Relaxed crystal structures

Zn3N2 (R-3m), relaxed in r2SCAN:
{"group": "R-3m", "cell": {"a": 3.469, "c": 18.636}, "sites": [["Zn", "3a", 0, 0, 0], ["Zn", "6c", 0, 0, 0.2192], ["N", "6c", 0, 0, 0.0983]]}

Zn3N2 (C2/m), relaxed in r2SCAN:
{"group": "C2/m", "cell": {"a": 12.996, "b": 3.268, "c": 6.026, "beta": 104.59}, "sites": [["N", "4i", 0.0849, 0, 0.7856], ["N", "4i", 0.3427, 0, 0.6775], ["Zn", "4i", 0.1445, 0, 0.1102], ["Zn", "4i", 0.1785, 0, 0.582], ["Zn", "4i", 0.4967, 0, 0.266]]}

Zn3N2 (P63mc), relaxed in r2SCAN:
{"group": "P6_3mc", "cell": {"a": 3.422, "c": 12.758}, "sites": [["Zn", "2b", "1/3", "2/3", 0.25], ["Zn", "2a", 0, 0, 0.4123], ["Zn", "2b", "1/3", "2/3", 0.5778], ["N", "2b", "1/3", "2/3", 0.396], ["N", "2b", "1/3", "2/3", 0.1072]]}

Zn3N2 (P-3m1), relaxed in r2SCAN:
{"group": "P-3m1", "cell": {"a": 3.433, "c": 19.016}, "sites": [["Zn", "1a", 0, 0, 0], ["Zn", "2d", "2/3", "1/3", 0.1109], ["Zn", "2c", 0, 0, 0.2225], ["Zn", "2d", "1/3", "2/3", 0.3357], ["Zn", "2d", "2/3", "1/3", 0.4482], ["N", "2c", 0, 0, 0.097], ["N", "2d", "1/3", "2/3", 0.239], ["N", "2d", "1/3", "2/3", 0.4321]]}

Zn3N2 (Pnma), relaxed in r2SCAN:
{"group": "Pnma", "cell": {"a": 7.214, "b": 3.025, "c": 9.997}, "sites": [["N", "4c", 0.5321, 0.25, 0.2428], ["N", "4c", 0.7278, 0.75, 0.496], ["Zn", "4c", 0.6291, 0.75, 0.1154], ["Zn", "4c", 0.7894, 0.25, 0.3536], ["Zn", "4c", 0.4812, 0.75, 0.3849]]}

Zn3N2 (P-3m1), relaxed in r2SCAN:
{"group": "P-3m1", "cell": {"a": 3.433, "c": 38.03}, "sites": [["Zn", "1a", 0, 0, 0], ["Zn", "2d", "1/3", "2/3", 0.0566], ["Zn", "2d", "2/3", "1/3", 0.1123], ["Zn", "2d", "1/3", "2/3", 0.1678], ["Zn", "2c", 0, 0, 0.2232], ["Zn", "2d", "1/3", "2/3", 0.279], ["Zn", "2d", "2/3", "1/3", 0.3357], ["Zn", "2c", 0, 0, 0.3918], ["Zn", "2d", "2/3", "1/3", 0.4437], ["Zn", "1b", 0, 0, 0.5], ["N", "2c", 0, 0, 0.0484], ["N", "2d", "1/3", "2/3", 0.1194], ["N", "2d", "1/3", "2/3", 0.2163], ["N", "2d", "2/3", "1/3", 0.2873], ["N", "2d", "2/3", "1/3", 0.3839], ["N", "2c", 0, 0, 0.4518]]}

Zn3N2 (R-3m), relaxed in r2SCAN:
{"group": "R-3m", "cell": {"a": 3.433, "c": 57.05}, "sites": [["Zn", "3a", 0, 0, 0], ["Zn", "6c", 0, 0, 0.2956], ["Zn", "6c", 0, 0, 0.4083], ["Zn", "6c", 0, 0, 0.2215], ["Zn", "6c", 0, 0, 0.1494], ["N", "6c", 0, 0, 0.0323], ["N", "6c", 0, 0, 0.2538], ["N", "6c", 0, 0, 0.1893]]}
